Relaxed structures from a DFT study of these cases:
- an O vacancy with added F near the interface of amorphous HfO2 on amorphous Al2O3
- an O vacancy near the interface of amorphous HfO2 on amorphous Al2O3

They can include metastable forms and reference structures, such as a clean host or a free molecule. Learned potentials proposed many of the starting structures, and made any amorphous part.

A periodic cell (Al52Hf40O157, charge +1, net moment 1 μB), relaxed in r2SCAN:
249
Lattice="11 0 0 0 11 0 0 0 23.3476" pbc="T T T"
Al 3.313 7.168 0.02
O 0.766 4.521 0.148
Hf 0.059 6.56 0.234
Hf 1.202 9.505 0.348
Hf 4.706 2.306 0.443
O 2.431 0.171 0.543
O 9.685 3.083 0.515
O 3.763 5.461 0.531
O 7.129 7.272 0.614
Hf 8.185 1.845 0.815
Hf 4.53 9.997 0.97
O 10.077 8.241 1.15
Hf 8.087 8.948 1.102
O 1.754 7.605 1.168
O 4.433 7.835 1.323
O 8.607 10.984 1.48
O 7.492 4.987 1.579
O 0.999 1.94 1.68
Hf 5.371 5.825 1.839
O 6.327 9.829 1.805
O 4.422 1.163 2.013
O 5.08 3.766 1.952
O 10.211 5.663 2.019
Hf 0.087 3.775 2.143
O 0.91 9.839 2.369
O 7.084 1.772 2.633
O 3.465 9.943 2.659
Hf 2.358 0.721 2.755
O 1.669 4.401 3.028
Hf 2.917 8.006 3.061
Hf 10.695 8.282 3.143
O 8.454 9.025 3.174
Hf 8.44 5.262 3.323
O 3.933 6.291 3.326
Hf 7.387 10.89 3.371
O 9.552 3.482 3.525
O 6.609 6.462 3.493
Hf 5.287 2.632 3.657
O 1.221 7.138 3.698
O 3.482 1.819 4.138
O 9.431 6.949 4.191
O 7.09 3.971 4.338
O 1.257 0.849 4.44
O 8.968 0.547 4.486
O 4.5 4.228 4.595
Hf 2.595 5.181 4.58
Hf 7.466 7.932 4.731
O 6.367 9.751 4.742
Hf 8.39 2.503 5.03
O 3.209 8.52 4.959
O 10.788 9.124 4.969
O 6.445 1.558 5.149
Hf 10.768 0.077 5.465
O 1.905 3.519 5.548
Hf 5.708 5.556 5.606
O 7.746 6.047 5.752
O 5.756 7.581 5.862
O 1.316 6.05 6.046
Hf 4.631 9.271 6.024
O 4.16 0.249 6.088
Hf 2.616 1.625 6.081
O 10.043 5.08 6.135
Hf 10.504 7.177 6.102
O 10.288 2.067 6.167
O 8.59 8.591 6.229
O 3.81 5.849 6.466
O 1.407 0.008 6.828
O 8.109 3.162 6.899
O 4.324 2.8 6.966
Hf 0.647 4.131 6.984
Hf 5.644 1.229 7.162
O 0.895 8.193 7.328
O 9.893 10.61 7.408
O 7.72 0.8 7.483
O 6.27 5.003 7.493
Hf 8.394 5.103 7.466
Hf 7.907 9.813 7.583
Hf 2.55 6.944 7.65
O 5.868 10.111 7.696
O 1.594 2.427 7.822
O 3.683 8.694 7.843
O 9.56 6.903 7.88
Hf 9.421 1.757 8.042
O 10.082 3.787 8.398
O 1.487 5.328 8.402
Hf 0.644 9.929 8.356
Hf 4.855 4.028 8.56
O 3.857 0.801 8.688
O 5.986 2.361 8.892
O 4.102 5.895 9.269
O 10.983 0.814 9.367
O 8.377 9.225 9.381
Hf 4.267 9.936 9.418
Hf 2.172 1.664 9.612
O 8.351 5.443 9.567
O 3.196 3.499 9.67
O 2.104 10.343 9.75
O 2.235 7.302 9.936
Hf 9.425 7.338 9.872
O 10.984 8.655 9.918
O 8.848 2.171 9.954
O 5.79 8.455 10.015
Hf 2.198 5.216 10.28
Hf 9.633 4.033 10.377
O 5.839 10.949 10.44
O 0.812 3.738 10.517
O 5.596 3.994 10.749
Hf 5.526 1.905 10.831
Hf 4.516 7.134 10.836
O 10.525 5.988 10.967
Hf 7.229 9.599 11.071
O 3.651 1.49 11.249
O 3.628 8.956 11.23
Hf 10.158 0.866 11.282
Hf 1.508 8.892 11.35
O 8.403 7.865 11.54
O 1.207 1.451 11.622
O 8.228 0.271 11.762
Al 6.562 4.733 11.969
O 3.22 5.942 11.998
O 6.152 6.468 11.98
O 10.072 2.817 12.061
O 10.946 10.118 12.078
Al 0.836 3.178 12.218
O 6.443 2.1 12.649
Al 2.702 1.207 12.737
Al 10.764 6.213 12.717
O 1.092 7.431 12.808
Al 7.446 7.293 12.963
O 6.797 9.067 12.999
O 0.699 4.769 13.078
O 2.098 10.45 13.198
Al 8.095 1.351 13.288
O 2.215 2.891 13.361
O 9.055 6.083 13.412
O 9.831 0.797 13.621
Al 2.745 6.601 13.609
O 4.22 0.647 13.652
O 6.679 4.604 13.771
Al 0.311 10.677 13.842
O 3.517 8.193 13.995
Al 5.601 1.565 14.161
Al 8.402 4.554 14.195
Al 3.548 10.011 14.248
O 8.616 2.821 14.274
O 4.419 5.888 14.447
O 7.007 0.499 14.486
Al 6.812 9.747 14.642
Al 1.529 4.084 14.668
O 6.793 7.259 14.74
O 0.842 1.194 14.895
Al 10.217 2.12 14.907
Al 4.892 7.552 15.016
Al 5.449 4.651 15.078
O 1.977 5.828 15.065
O 10.774 9.652 15.185
O 5.253 2.864 15.325
O 10.797 3.845 15.315
O 5.171 9.487 15.276
O 8.184 9.212 15.625
O 3.024 10.773 15.767
O 8.415 5.217 15.865
Al 2.178 1.325 16.042
O 2.381 3.184 15.984
Al 8.174 7.379 15.953
O 9.957 7.101 16.16
O 9.606 1.224 16.3
Al 9.308 10.427 16.356
Al 10.251 5.205 16.46
Al 0.057 8.473 16.475
O 4.312 7.36 16.683
Al 2.282 6.27 16.8
O 5.864 4.904 16.862
Al 4.337 10.32 16.979
Al 5.501 2.438 17.105
O 1.624 7.939 17.125
O 5.275 0.767 17.169
O 7.246 2.859 17.357
Al 7.626 4.659 17.378
O 0.724 5.534 17.352
O 7.346 7.206 17.522
Al 8.501 1.658 17.576
O 10.35 9.705 17.619
O 8.016 10.978 17.629
O 2.488 1.543 17.745
Al 2.546 3.382 17.774
Al 5.596 7.659 17.838
O 3.191 5.182 17.882
O 9.598 4.388 17.952
O 5.537 9.384 18.03
O 2.974 10.078 18.2
O 4.415 3.175 18.385
Al 4.897 4.994 18.438
Al 2.123 8.665 18.672
Al 6.905 10.24 18.736
O 1.176 3.549 18.938
Al 0.174 5.054 19.036
O 9.136 2.064 19.138
O 7.629 5.139 19.097
O 5.318 6.592 19.179
Al 10.699 10.385 19.232
Al 2.692 0.513 19.253
Al 8.014 6.983 19.302
O 9.737 6.889 19.506
O 7.664 8.86 19.546
O 0.862 0.643 19.553
Al 8.841 3.851 19.607
O 0.686 8.996 19.66
O 3.072 7.933 19.933
O 1.133 6.27 19.954
O 6.712 0.448 20.091
Al 1.01 2.317 20.199
O 2.764 2.007 20.277
O 5.367 4.442 20.256
Al 3.991 3.223 20.387
O 9.458 10.789 20.392
Al 8.279 1.291 20.543
Al 0.017 7.569 20.453
O 3.79 10.66 20.54
O 10.293 4.24 20.551
Al 2.703 6.325 20.777
O 7.862 3.058 20.881
Al 5.721 6.093 20.988
O 7.269 6.979 21.026
O 2.997 4.546 21.118
Al 3.984 8.905 21.142
Al 5.292 0.327 21.261
Al 7.252 8.717 21.256
O 5.083 2.256 21.417
O 5.669 9.389 21.552
Al 6.398 3.498 21.652
O 4.328 6.981 21.716
O 0.493 2.421 21.911
Al 9.558 10.635 22.142
O 0.077 8.102 22.162
O 8.49 1.018 22.317
Al 10.39 3.877 22.357
O 6.382 5.105 22.422
O 1.946 6.359 22.422
O 8.407 9.317 22.451
O 9.451 5.547 22.72
O 3.12 8.978 22.778
Al 2.518 4.575 22.897
O 0.093 10.965 22.896
O 5.182 0.412 23.039
O 2.838 2.811 23.229
Al 1.361 1.56 23.286
O 6.639 2.732 23.305
Al 7.782 5.745 23.318

A periodic cell (Al52Hf40O157, charge +2), relaxed in r2SCAN:
249
Lattice="11 0 0 0 11 0 0 0 23.3476" pbc="T T T"
Al 7.818 5.724 -0.002
Al 3.317 7.158 0.001
O 0.772 4.506 0.14
Hf 0.077 6.547 0.221
Hf 1.199 9.482 0.336
Hf 4.708 2.292 0.445
O 2.429 0.152 0.545
O 9.69 3.078 0.507
O 3.78 5.45 0.516
O 7.147 7.244 0.64
Hf 8.187 1.843 0.813
Hf 4.53 9.985 0.963
O 10.096 8.241 1.14
Hf 8.098 8.932 1.068
O 1.766 7.587 1.157
O 4.435 7.827 1.311
O 8.611 10.981 1.46
O 7.506 4.965 1.599
O 0.992 1.929 1.666
Hf 5.386 5.816 1.829
O 6.34 9.817 1.765
O 4.435 1.143 2.008
O 5.087 3.753 1.953
O 10.216 5.665 2.021
Hf 0.076 3.76 2.128
O 0.937 9.81 2.371
Hf 2.348 0.699 2.734
O 7.091 1.771 2.651
O 3.49 9.936 2.679
O 1.682 4.398 2.979
Hf 2.928 8.009 3.066
Hf 10.708 8.254 3.137
O 8.458 9.015 3.155
Hf 8.457 5.271 3.34
O 3.955 6.301 3.33
Hf 7.385 10.868 3.334
O 9.552 3.484 3.53
O 6.62 6.467 3.502
Hf 5.279 2.622 3.669
O 1.241 7.108 3.685
O 3.457 1.818 4.104
O 9.449 6.962 4.207
O 1.226 0.84 4.407
O 7.086 3.988 4.35
O 8.939 0.533 4.482
Hf 2.578 5.174 4.523
O 4.494 4.246 4.558
Hf 7.485 7.961 4.742
O 6.344 9.747 4.699
Hf 8.376 2.494 5.027
O 3.212 8.464 4.995
O 10.791 9.108 4.972
O 6.436 1.591 5.21
Hf 10.739 0.076 5.441
O 1.871 3.528 5.503
Hf 5.756 5.575 5.515
O 7.786 6.057 5.729
O 5.747 7.575 5.852
Hf 2.589 1.61 6.029
Hf 4.636 9.297 6.019
O 4.152 0.262 6.087
O 1.379 6.088 6.055
Hf 10.512 7.204 6.132
O 10.261 2.038 6.153
O 10.086 5.123 6.168
O 8.558 8.637 6.266
O 3.859 5.667 6.613
O 1.378 0.015 6.799
O 4.268 2.78 6.789
O 8.152 3.177 6.904
Hf 0.705 4.181 6.986
Hf 5.617 1.29 7.236
O 6.308 5.008 7.419
O 0.9 8.208 7.356
O 9.862 10.651 7.419
Hf 8.398 5.114 7.469
O 7.675 0.852 7.663
Hf 2.58 6.991 7.656
Hf 7.888 9.847 7.657
O 5.852 10.158 7.67
O 1.622 2.456 7.803
O 9.538 6.926 7.911
O 3.7 8.721 7.866
Hf 9.428 1.777 8.049
Hf 4.633 4.187 8.184
Hf 0.616 9.976 8.336
O 10.164 3.788 8.378
O 1.536 5.365 8.438
O 3.881 0.908 8.644
O 5.86 2.684 8.912
O 4.115 5.932 9.269
O 10.985 0.871 9.386
O 8.373 9.213 9.426
Hf 4.313 10.091 9.417
Hf 2.163 1.729 9.632
O 3.295 3.511 9.615
O 8.396 5.408 9.606
O 2.088 10.434 9.69
Hf 9.386 7.379 9.896
O 5.77 8.56 9.95
O 10.978 8.684 9.899
O 8.896 2.255 9.994
O 2.28 7.339 10.001
Hf 9.77 4.085 10.31
Hf 2.322 5.208 10.293
O 5.878 0.088 10.402
O 0.956 3.7 10.518
Hf 4.44 7.34 10.75
Hf 5.437 2.136 10.86
O 10.571 6.013 10.944
O 3.607 9.14 11.207
Hf 7.152 9.667 11.157
Hf 10.154 0.972 11.31
O 3.609 1.415 11.25
Hf 1.502 9.03 11.277
O 5.05 3.913 11.557
O 8.271 7.765 11.582
O 1.195 1.488 11.725
O 8.313 0.269 11.809
O 3.286 5.98 12.049
O 10.944 10.169 12.046
O 10.118 3.005 12.088
O 5.807 6.745 12.097
Al 0.905 3.231 12.267
O 6.485 1.977 12.7
Al 5.395 5.12 12.69
Al 10.834 6.246 12.673
Al 2.722 1.196 12.794
O 1.056 7.562 12.753
Al 7.497 6.769 12.852
O 0.914 4.894 13.034
O 6.52 9.387 12.953
O 7.136 4.957 13.1
O 2.128 10.391 13.188
Al 8.1 1.315 13.348
O 2.247 2.901 13.47
O 9.292 6.054 13.486
Al 2.514 6.773 13.457
O 9.923 0.866 13.618
O 4.209 0.61 13.74
Al 0.331 10.645 13.796
O 3.66 8.071 13.885
Al 8.464 4.534 14.121
Al 5.65 1.477 14.184
Al 3.658 9.895 14.157
O 8.652 2.816 14.322
O 4.764 5.493 14.339
O 7.08 0.477 14.633
O 6.886 7.284 14.581
Al 6.84 9.696 14.624
Al 1.679 4.225 14.662
Al 10.295 2.125 14.93
Al 5.025 7.376 14.858
O 0.926 1.124 14.958
O 2.087 6.019 15.004
O 10.845 9.627 15.169
O 10.992 3.815 15.311
O 5.221 9.387 15.318
O 5.282 2.651 15.484
Al 4.645 4.32 15.627
O 8.238 9.166 15.597
O 3.033 10.41 15.748
O 8.421 5.154 15.823
Al 8.227 7.332 15.859
O 2.937 3.892 16.012
Al 2 0.695 16.22
O 9.997 7.057 16.165
O 9.678 1.201 16.313
Al 10.303 5.187 16.446
Al 9.299 10.402 16.358
O 4.345 7.098 16.507
Al 0.09 8.433 16.466
Al 2.409 6.278 16.822
O 5.733 4.811 16.982
Al 4.365 10.143 16.962
O 1.662 7.926 17.153
Al 5.55 2.241 17.268
Al 7.53 4.659 17.308
O 0.835 5.489 17.281
O 7.257 2.817 17.397
O 7.333 7.096 17.398
O 5.323 0.556 17.476
O 2.509 1.639 17.54
Al 8.546 1.638 17.568
O 10.397 9.704 17.593
O 8.009 10.966 17.596
Al 5.592 7.491 17.731
Al 2.613 3.462 17.778
O 9.701 4.397 17.951
O 5.441 9.185 18.012
O 2.86 10.139 18.145
O 3.216 5.282 18.172
O 4.418 3.115 18.448
Al 4.931 4.95 18.61
Al 6.75 10.275 18.62
Al 2.085 8.678 18.701
O 1.212 3.525 18.89
Al 0.222 5.021 18.98
O 7.641 5.111 19.031
O 9.176 2.047 19.127
O 5.411 6.582 19.19
Al 7.967 6.991 19.248
Al 10.687 10.385 19.223
Al 2.7 0.528 19.252
O 0.858 0.671 19.436
O 7.583 8.879 19.434
O 9.686 6.956 19.475
Al 8.862 3.846 19.561
O 0.67 9.011 19.695
O 1.09 6.272 19.935
O 3.079 7.927 19.904
O 6.701 0.438 20.064
O 2.734 1.994 20.25
Al 0.965 2.328 20.171
O 5.356 4.442 20.329
Al 3.965 3.196 20.439
Al 10.971 7.563 20.447
O 9.46 10.786 20.387
Al 8.27 1.281 20.518
O 10.33 4.193 20.522
O 3.798 10.646 20.488
Al 2.685 6.295 20.724
O 7.851 3.055 20.831
Al 5.759 6.12 21.03
O 7.295 7.009 21.005
O 2.963 4.52 21.116
Al 3.994 8.881 21.125
Al 5.297 0.307 21.249
Al 7.263 8.758 21.165
O 5.086 2.239 21.419
O 5.67 9.39 21.528
Al 6.413 3.491 21.657
O 4.33 6.976 21.698
O 0.494 2.392 21.898
Al 9.552 10.643 22.139
O 0.073 8.081 22.16
O 8.488 1.032 22.301
Al 10.402 3.861 22.341
O 6.43 5.107 22.428
O 1.955 6.348 22.398
O 8.396 9.32 22.417
O 9.47 5.526 22.706
O 3.119 8.971 22.758
Al 2.521 4.567 22.896
O 0.095 10.951 22.887
O 5.167 0.398 23.026
O 2.843 2.794 23.217
Al 1.36 1.541 23.277
O 6.64 2.725 23.303

A periodic cell (Al52Hf40O157), relaxed in r2SCAN:
249
Lattice="11 0 0 0 11 0 0 0 23.3476" pbc="T T T"
Al 3.334 7.143 0.011
O 0.774 4.501 0.155
Hf 0.076 6.539 0.242
Hf 1.211 9.473 0.326
Hf 4.717 2.299 0.445
O 2.443 0.148 0.539
O 9.688 3.077 0.516
O 3.781 5.436 0.532
O 7.124 7.242 0.652
Hf 8.186 1.839 0.804
Hf 4.527 9.98 0.956
O 10.071 8.216 1.149
Hf 8.084 8.928 1.069
O 1.765 7.585 1.181
O 4.437 7.811 1.329
O 8.6 10.975 1.474
O 7.507 4.974 1.595
O 0.993 1.917 1.675
Hf 5.395 5.817 1.831
O 6.327 9.808 1.781
O 4.428 1.146 2.017
O 5.094 3.752 1.962
O 10.219 5.639 2.032
Hf 0.074 3.75 2.137
O 0.916 9.831 2.355
O 7.083 1.763 2.644
Hf 2.35 0.693 2.738
O 3.477 9.919 2.67
O 1.673 4.391 3.004
Hf 2.925 7.987 3.076
Hf 10.699 8.295 3.136
O 8.455 9.021 3.157
Hf 8.459 5.266 3.343
O 3.948 6.281 3.349
Hf 7.379 10.868 3.338
O 9.543 3.469 3.525
O 6.61 6.464 3.49
Hf 5.272 2.61 3.664
O 1.214 7.133 3.704
O 3.44 1.828 4.107
O 9.446 6.969 4.183
O 7.074 3.975 4.332
O 1.233 0.827 4.417
O 8.931 0.524 4.496
O 4.488 4.224 4.577
Hf 2.577 5.138 4.557
Hf 7.485 7.95 4.733
O 6.349 9.742 4.712
Hf 8.372 2.487 5.027
O 3.213 8.457 5
O 10.788 9.127 4.972
O 6.425 1.577 5.196
Hf 10.74 0.089 5.468
O 1.847 3.519 5.539
Hf 5.761 5.562 5.506
O 7.785 6.039 5.687
O 5.748 7.564 5.851
O 4.154 0.252 6.048
Hf 2.578 1.602 6.043
Hf 4.637 9.288 6.028
O 10.099 5.107 6.113
O 1.391 6.08 6.069
Hf 10.546 7.191 6.096
O 10.26 2.051 6.152
O 8.567 8.63 6.234
O 3.859 5.657 6.623
O 1.379 0.004 6.819
O 4.249 2.771 6.798
O 8.129 3.173 6.878
Hf 0.661 4.167 7.04
Hf 5.602 1.279 7.223
O 0.924 8.205 7.348
O 6.304 4.976 7.389
O 9.864 10.658 7.403
Hf 8.427 5.103 7.452
O 7.668 0.883 7.642
Hf 7.894 9.884 7.582
Hf 2.581 6.98 7.659
O 5.851 10.161 7.659
O 1.584 2.447 7.809
O 9.579 6.924 7.846
O 3.705 8.707 7.87
Hf 9.423 1.825 8.078
Hf 4.627 4.195 8.184
O 10.074 3.823 8.402
O 1.546 5.368 8.448
Hf 0.595 9.95 8.363
O 3.846 0.858 8.575
O 5.832 2.674 8.912
O 4.154 5.919 9.292
O 8.379 9.277 9.345
O 0.004 0.848 9.363
Hf 4.285 10.072 9.436
O 8.338 5.462 9.497
Hf 2.172 1.66 9.597
O 3.236 3.497 9.601
O 2.096 10.384 9.695
Hf 9.354 7.338 9.858
O 5.735 8.543 9.927
O 10.986 8.649 9.911
O 8.904 2.197 10.017
O 2.298 7.287 10.057
Hf 2.315 5.181 10.309
O 5.856 0.086 10.393
Hf 9.528 4.115 10.531
O 0.803 3.914 10.593
Hf 4.467 7.311 10.781
Hf 5.464 2.168 10.864
Hf 7.19 9.669 11.034
O 10.27 6.06 11.142
O 3.653 1.392 11.17
O 3.615 9.1 11.232
Hf 10.198 0.932 11.303
O 8.111 7.796 11.329
Hf 1.492 8.97 11.341
O 1.259 1.54 11.593
O 5.033 3.923 11.586
O 8.32 0.195 11.751
O 0.004 10.17 12.048
O 3.302 5.928 12.142
O 10.17 2.804 12.156
O 5.838 6.663 12.155
Al 0.857 3.308 12.264
Al 2.725 1.259 12.716
O 6.576 1.996 12.682
Al 5.071 5.183 12.779
O 0.99 7.523 12.791
Al 7.819 3.713 12.946
Al 10.542 6.363 12.879
Al 7.384 7.341 12.925
O 6.81 9.136 12.95
O 0.65 4.935 13.155
O 2.137 10.455 13.187
O 2.255 3.007 13.338
Al 8.114 1.019 13.375
O 4.228 0.698 13.638
Al 2.415 6.705 13.555
O 9.866 0.681 13.651
O 8.986 6.843 13.671
O 6.489 4.505 13.771
Al 0.37 10.665 13.868
O 3.445 8.123 13.994
Al 5.672 1.488 14.193
O 8.509 2.618 14.183
Al 3.572 10.02 14.249
O 4.52 5.652 14.47
O 6.964 0.305 14.555
Al 1.532 4.117 14.717
O 6.638 7.396 14.727
Al 6.79 9.502 14.7
O 0.895 1.222 14.826
Al 10.175 2.126 14.845
Al 4.806 7.44 14.984
O 2.044 5.854 15.08
O 10.893 9.621 15.199
O 10.839 3.762 15.326
Al 5.601 4.47 15.275
O 5.081 9.455 15.272
O 5.35 2.678 15.5
O 8.261 9.118 15.606
Al 8.333 7.145 15.664
O 3.086 10.84 15.77
O 8.437 5.268 15.912
Al 2.186 1.358 16.024
O 2.441 3.198 15.986
O 10.104 7.039 16.159
O 9.652 1.195 16.273
Al 10.237 5.154 16.41
Al 9.298 10.377 16.36
Al 0.095 8.44 16.493
O 4.264 7.193 16.646
Al 2.357 6.251 16.834
O 5.886 4.871 16.972
Al 4.324 10.268 16.992
O 1.652 7.897 17.176
Al 5.598 2.302 17.282
O 0.793 5.427 17.305
Al 7.682 4.76 17.406
O 7.392 7.122 17.438
O 5.387 0.611 17.53
O 7.307 2.862 17.462
Al 8.591 1.664 17.575
O 10.37 9.683 17.621
O 8.034 10.995 17.61
O 2.527 1.536 17.737
Al 5.649 7.529 17.731
Al 2.569 3.372 17.782
O 5.492 9.239 17.925
O 9.665 4.38 17.998
O 3.217 5.135 17.965
O 2.957 10.058 18.195
O 4.449 3.113 18.454
Al 4.924 4.943 18.51
Al 6.742 10.328 18.591
Al 2.127 8.645 18.699
O 1.212 3.498 18.961
Al 0.218 4.989 18.984
O 7.673 5.158 19.15
Al 2.699 0.493 19.246
O 9.212 2.034 19.161
O 5.342 6.572 19.163
Al 8 7.053 19.233
Al 10.699 10.356 19.227
O 0.868 0.617 19.539
O 9.7 7.021 19.53
O 7.552 8.929 19.45
Al 8.86 3.842 19.608
O 0.714 8.999 19.7
O 1.111 6.244 19.945
O 3.076 7.899 19.95
O 6.702 0.438 20.1
Al 1.006 2.273 20.209
O 2.763 1.957 20.315
O 5.363 4.436 20.294
Al 3.982 3.189 20.404
O 9.466 10.754 20.399
Al 8.284 1.259 20.52
Al 0.018 7.566 20.46
O 3.809 10.625 20.527
O 10.312 4.227 20.566
Al 2.694 6.29 20.764
O 7.854 3.025 20.854
Al 5.767 6.114 20.969
O 7.274 7.045 21.001
O 2.986 4.515 21.126
Al 4.006 8.872 21.142
Al 7.252 8.784 21.169
Al 5.297 0.311 21.267
O 5.083 2.251 21.446
Al 6.409 3.499 21.639
O 5.667 9.391 21.604
O 4.348 6.96 21.72
O 0.497 2.394 21.923
Al 9.566 10.627 22.141
O 0.116 8.094 22.185
O 8.505 1.016 22.313
Al 10.405 3.862 22.349
O 6.435 5.112 22.404
O 1.96 6.337 22.425
O 8.402 9.314 22.433
O 9.47 5.544 22.734
O 3.128 8.955 22.78
Al 2.526 4.553 22.901
O 0.1 10.947 22.905
O 5.187 0.411 23.05
O 2.842 2.792 23.246
Al 1.368 1.536 23.284
O 6.649 2.741 23.308
Al 7.805 5.735 23.332

A periodic cell (Al52Hf40O157, charge +2), relaxed in HSE06:
249
Lattice="11 0 0 0 11 0 0 0 23.3476" pbc="T T T"
Al 3.311 7.16 0.019
O 0.76 4.51 0.142
Hf 0.062 6.547 0.225
Hf 1.192 9.489 0.333
Hf 4.702 2.3 0.433
O 2.42 0.162 0.537
O 9.681 3.076 0.511
O 3.774 5.452 0.522
O 7.126 7.24 0.636
Hf 8.177 1.836 0.797
Hf 4.525 9.993 0.958
O 10.074 8.23 1.132
Hf 8.08 8.927 1.058
O 1.743 7.596 1.176
O 4.42 7.827 1.326
O 8.584 10.971 1.461
O 7.49 4.975 1.591
O 0.986 1.929 1.666
Hf 5.383 5.815 1.823
O 6.326 9.805 1.778
O 5.084 3.75 1.948
O 4.426 1.141 1.995
O 10.211 5.658 2.019
Hf 0.07 3.758 2.117
O 0.914 9.822 2.359
O 7.096 1.761 2.649
Hf 2.357 0.706 2.722
O 3.469 9.933 2.663
O 1.672 4.395 2.975
Hf 2.93 8.007 3.071
Hf 10.71 8.26 3.115
O 8.458 9.006 3.141
Hf 8.455 5.267 3.328
O 3.95 6.293 3.325
Hf 7.393 10.859 3.325
O 9.546 3.484 3.517
O 6.616 6.46 3.498
Hf 5.293 2.619 3.657
O 1.24 7.125 3.706
O 3.476 1.811 4.1
O 9.459 6.961 4.186
O 7.083 3.972 4.33
O 1.26 0.824 4.41
O 8.955 0.517 4.464
Hf 2.595 5.149 4.5
O 4.505 4.243 4.553
Hf 7.508 7.946 4.727
O 6.384 9.739 4.729
Hf 8.385 2.473 4.999
O 3.26 8.454 4.996
O 10.808 9.098 4.957
O 6.446 1.582 5.193
Hf 10.763 0.064 5.428
O 1.892 3.516 5.496
Hf 5.781 5.561 5.497
O 7.812 6.024 5.68
O 5.787 7.561 5.862
Hf 2.612 1.597 6.017
Hf 4.674 9.282 6.029
O 4.177 0.245 6.086
O 10.276 2.01 6.114
O 10.142 5.128 6.145
O 1.436 6.076 6.058
Hf 10.567 7.201 6.094
O 8.594 8.613 6.237
O 3.902 5.653 6.634
O 1.395 0.007 6.8
O 4.292 2.767 6.79
O 8.198 3.171 6.869
Hf 0.752 4.186 6.982
Hf 5.629 1.275 7.225
O 6.345 4.985 7.39
Hf 8.441 5.104 7.422
O 0.943 8.191 7.356
O 9.89 10.634 7.398
O 7.699 0.847 7.594
Hf 2.622 6.974 7.644
Hf 7.912 9.851 7.585
O 5.876 10.146 7.686
O 1.652 2.456 7.787
O 9.571 6.923 7.86
O 3.733 8.699 7.883
Hf 9.457 1.763 8.006
Hf 4.671 4.186 8.171
O 10.204 3.768 8.338
Hf 0.649 9.961 8.339
O 1.591 5.364 8.447
O 3.891 0.876 8.636
O 5.881 2.666 8.898
O 4.161 5.923 9.297
O 0.016 0.846 9.355
O 8.386 9.242 9.37
Hf 4.316 10.074 9.44
O 8.432 5.386 9.539
Hf 2.183 1.705 9.607
O 3.337 3.496 9.611
O 2.112 10.394 9.711
Hf 9.432 7.351 9.844
O 8.924 2.232 9.935
O 0.018 8.66 9.908
O 5.785 8.546 9.998
O 2.329 7.294 10.084
Hf 9.79 4.06 10.263
Hf 2.369 5.184 10.296
O 5.871 0.075 10.43
O 0.971 3.717 10.498
Hf 5.426 2.17 10.847
Hf 4.47 7.316 10.789
O 10.536 5.987 10.936
Hf 7.234 9.689 11.055
O 3.607 1.421 11.209
O 3.624 9.104 11.241
Hf 10.176 0.945 11.282
Hf 1.504 8.984 11.339
O 8.328 7.812 11.457
O 5.131 3.96 11.56
O 1.198 1.476 11.662
O 8.309 0.274 11.75
O 10.114 2.955 12.017
O 3.362 5.933 12.121
O 5.915 6.653 12.134
O 10.962 10.161 12.066
Al 0.882 3.216 12.228
O 6.483 1.953 12.638
Al 2.712 1.201 12.739
Al 10.703 6.181 12.678
Al 5.191 5.171 12.765
O 1.003 7.459 12.785
Al 7.411 7.291 12.901
O 6.891 9.103 12.975
O 0.802 4.848 13.051
O 2.106 10.43 13.223
Al 8.086 1.317 13.293
O 8.979 5.979 13.307
O 2.247 2.913 13.366
Al 2.483 6.681 13.548
O 9.874 0.861 13.582
O 4.213 0.648 13.655
Al 0.318 10.7 13.841
O 6.566 4.538 13.88
O 3.475 8.115 13.986
Al 5.636 1.515 14.141
O 8.618 2.826 14.24
Al 8.283 4.536 14.185
Al 3.581 9.991 14.252
O 4.523 5.673 14.412
O 7.035 0.453 14.539
Al 6.83 9.693 14.637
Al 1.576 4.087 14.682
O 6.799 7.26 14.702
O 0.87 1.194 14.897
Al 10.228 2.141 14.892
Al 4.886 7.48 14.951
O 2.039 5.832 15.065
O 5.162 9.415 15.187
O 10.768 9.658 15.167
O 10.841 3.85 15.282
Al 5.491 4.473 15.293
O 5.284 2.687 15.476
O 8.184 9.18 15.654
O 3.111 10.801 15.783
O 8.417 5.195 15.856
Al 8.178 7.352 15.937
Al 2.206 1.332 16.034
O 2.417 3.181 15.99
O 9.971 7.083 16.106
O 9.623 1.228 16.28
Al 10.268 5.199 16.434
Al 9.296 10.424 16.362
Al 0.053 8.469 16.458
O 4.299 7.205 16.599
Al 2.336 6.266 16.809
O 5.889 4.874 16.963
O 1.625 7.928 17.122
Al 4.29 10.301 17.061
Al 5.558 2.303 17.259
O 0.748 5.522 17.328
O 7.276 2.85 17.418
Al 7.67 4.681 17.425
O 5.387 0.619 17.521
O 7.342 7.122 17.491
Al 8.558 1.665 17.587
O 10.36 9.697 17.602
O 8.033 10.998 17.624
O 2.547 1.525 17.735
Al 2.572 3.36 17.785
Al 5.581 7.547 17.774
O 9.603 4.407 17.945
O 3.206 5.138 17.901
O 5.475 9.258 17.932
O 2.918 10.063 18.216
O 4.434 3.129 18.431
Al 4.902 4.941 18.505
Al 6.747 10.325 18.611
Al 2.079 8.645 18.69
O 1.175 3.52 18.912
Al 0.199 5.029 19.01
O 7.648 5.142 19.143
O 9.178 2.064 19.154
O 5.299 6.563 19.17
Al 10.68 10.377 19.22
Al 2.669 0.505 19.268
Al 7.981 7.022 19.294
O 7.547 8.908 19.448
O 0.842 0.643 19.524
O 9.695 6.958 19.509
Al 8.847 3.847 19.626
O 0.662 8.997 19.674
O 1.11 6.269 19.945
O 3.049 7.924 19.939
O 6.692 0.441 20.095
Al 0.977 2.309 20.19
O 2.734 1.998 20.287
O 5.345 4.436 20.288
Al 3.961 3.209 20.426
O 9.445 10.771 20.384
Al 8.268 1.267 20.526
O 10.313 4.231 20.543
Al 10.991 7.566 20.455
O 3.778 10.653 20.53
Al 2.684 6.32 20.781
O 7.849 3.035 20.866
Al 5.728 6.108 20.989
O 7.238 7.042 20.999
O 2.969 4.542 21.118
Al 3.969 8.896 21.141
Al 7.224 8.788 21.169
Al 5.279 0.316 21.26
O 5.066 2.257 21.439
Al 6.398 3.496 21.645
O 5.639 9.4 21.564
O 4.316 6.975 21.71
O 0.48 2.407 21.907
Al 9.55 10.629 22.128
O 0.083 8.086 22.164
O 8.494 1.017 22.305
Al 10.392 3.866 22.351
O 6.418 5.111 22.4
O 1.942 6.349 22.429
O 8.38 9.319 22.415
O 9.454 5.53 22.718
O 3.109 8.969 22.78
Al 2.515 4.569 22.9
O 0.085 10.947 22.885
O 5.173 0.41 23.035
O 2.831 2.806 23.227
Al 1.352 1.553 23.276
O 6.636 2.733 23.301
Al 7.796 5.725 23.334
